Relaxed surfaces of Nb3Al2C (P4132)

Miller indices refer to the conventional cell with roughly a = 7.1 Å. A slab's termination, or an adsorbate's site, needn't be the most stable one. Unless it was free, the lattice is the bulk crystal's, which may come from another functional.

A (110) slab with H added as an adsorbate (Al16C8HNb24), relaxed in RPBE with the first 24 atoms held:
49
Lattice="7.1464 0 0 0 10.1065 0 0 0 24.0705" pbc="T T F"
Al 4.011 2.449 6.305
Al 4.922 5.131 6.305
Nb 5.565 7.911 6.351
Nb 3.368 9.775 6.351
Al 5.963 0.634 6.851
Al 2.97 6.946 6.851
C 0.893 3.79 7.323
Nb 1.5 1.679 7.513
Nb 0.286 5.901 7.513
Nb 0.893 8.843 7.805
Nb 6.162 3.302 8.155
Nb 2.771 4.278 8.155
C 6.232 7.616 8.299
C 2.701 10.07 8.299
Nb 4.466 8.843 8.797
Nb 3.853 1.692 9.136
Nb 5.08 5.887 9.136
Al 6.616 0.718 9.473
C 4.466 3.79 9.516
Al 2.317 6.862 9.473
Al 1.281 2.525 10.223
Al 0.505 5.055 10.223
Nb 6.838 7.977 10.389
Nb 2.095 9.71 10.389
Nb 5.667 2.924 11.185
Nb 3.266 4.656 11.185
Al 4.857 0.001 11.343
Al 4.076 7.579 11.343
Al 3.047 1.811 12.091
Al 5.886 5.769 12.09
C 0.893 8.843 12.05
Nb 0.284 0.85 12.444
Nb 1.503 6.731 12.445
Nb 0.894 3.79 12.788
C 6.263 2.562 13.282
C 2.671 5.018 13.282
Nb 6.352 8.361 13.411
Nb 2.582 9.326 13.411
Nb 4.467 3.79 13.778
Nb 5.062 0.85 14.045
Nb 3.872 6.731 14.044
C 4.467 8.844 14.232
Al 2.393 1.885 14.7
Al 6.543 5.697 14.697
Al 0.425 0.081 15.266
Nb 6.961 2.865 15.259
Nb 1.973 4.716 15.259
Al 1.364 7.5 15.267
H 0.901 3.783 16.622

A (110) slab with H added as an adsorbate (Al16C8HNb24), relaxed in RPBE with the first 24 atoms held:
49
Lattice="7.1464 0 0 0 10.1065 0 0 0 24.0705" pbc="T T F"
Al 4.011 2.449 6.305
Al 4.922 5.131 6.305
Nb 5.565 7.911 6.351
Nb 3.368 9.775 6.351
Al 5.963 0.634 6.851
Al 2.97 6.946 6.851
C 0.893 3.79 7.323
Nb 1.5 1.679 7.513
Nb 0.286 5.901 7.513
Nb 0.893 8.843 7.805
Nb 6.162 3.302 8.155
Nb 2.771 4.278 8.155
C 6.232 7.616 8.299
C 2.701 10.07 8.299
Nb 4.466 8.843 8.797
Nb 3.853 1.692 9.136
Nb 5.08 5.887 9.136
Al 6.616 0.718 9.473
C 4.466 3.79 9.516
Al 2.317 6.862 9.473
Al 1.281 2.525 10.223
Al 0.505 5.055 10.223
Nb 6.838 7.977 10.389
Nb 2.095 9.71 10.389
Nb 5.671 2.933 11.175
Nb 3.265 4.654 11.178
Al 4.079 7.578 11.348
Al 4.857 0.004 11.353
Al 3.042 1.81 12.097
Al 5.893 5.769 12.1
C 0.897 8.835 12.056
Nb 0.279 0.829 12.433
Nb 1.512 6.74 12.443
Nb 0.91 3.79 12.774
C 6.278 2.566 13.238
C 2.686 5.01 13.277
Nb 6.344 8.365 13.422
Nb 2.596 9.336 13.409
Nb 4.48 3.782 13.812
Nb 5.047 0.869 14.083
Nb 3.863 6.739 14.062
C 4.47 8.854 14.261
Al 2.334 1.889 14.695
Al 6.572 5.685 14.709
Nb 6.939 2.835 15.188
Nb 2.025 4.759 15.233
Al 0.44 0.068 15.261
Al 1.352 7.514 15.274
H 4.954 2.465 15.407

A (110) slab with H added as an adsorbate (Al16C8HNb24), relaxed in RPBE with the first 24 atoms held:
49
Lattice="7.1464 0 0 0 10.1065 0 0 0 24.0705" pbc="T T F"
Al 4.011 2.449 6.305
Al 4.922 5.131 6.305
Nb 5.565 7.911 6.351
Nb 3.368 9.775 6.351
Al 5.963 0.634 6.851
Al 2.97 6.946 6.851
C 0.893 3.79 7.323
Nb 1.5 1.679 7.513
Nb 0.286 5.901 7.513
Nb 0.893 8.843 7.805
Nb 6.162 3.302 8.155
Nb 2.771 4.278 8.155
C 6.232 7.616 8.299
C 2.701 10.07 8.299
Nb 4.466 8.843 8.797
Nb 3.853 1.692 9.136
Nb 5.08 5.887 9.136
Al 6.616 0.718 9.473
C 4.466 3.79 9.516
Al 2.317 6.862 9.473
Al 1.281 2.525 10.223
Al 0.505 5.055 10.223
Nb 6.838 7.977 10.389
Nb 2.095 9.71 10.389
Nb 5.671 2.923 11.177
Nb 3.262 4.658 11.177
Al 4.072 7.585 11.373
Al 4.86 10.101 11.373
Al 3.055 1.809 12.091
Al 5.878 5.771 12.091
C 0.894 8.843 12.082
Nb 0.306 0.836 12.429
Nb 1.48 6.744 12.431
Nb 0.893 3.79 12.774
C 6.273 2.554 13.259
C 2.661 5.026 13.26
Nb 6.249 8.395 13.363
Nb 2.686 9.292 13.362
Nb 4.468 3.79 13.775
Nb 5.093 0.849 14.107
Nb 3.844 6.73 14.108
Al 2.372 1.883 14.686
Al 6.564 5.697 14.684
C 4.468 8.841 14.682
Al 0.455 0.044 15.238
Nb 6.931 2.833 15.208
Nb 2.003 4.748 15.207
Al 1.335 7.536 15.237
H 4.464 8.841 15.795
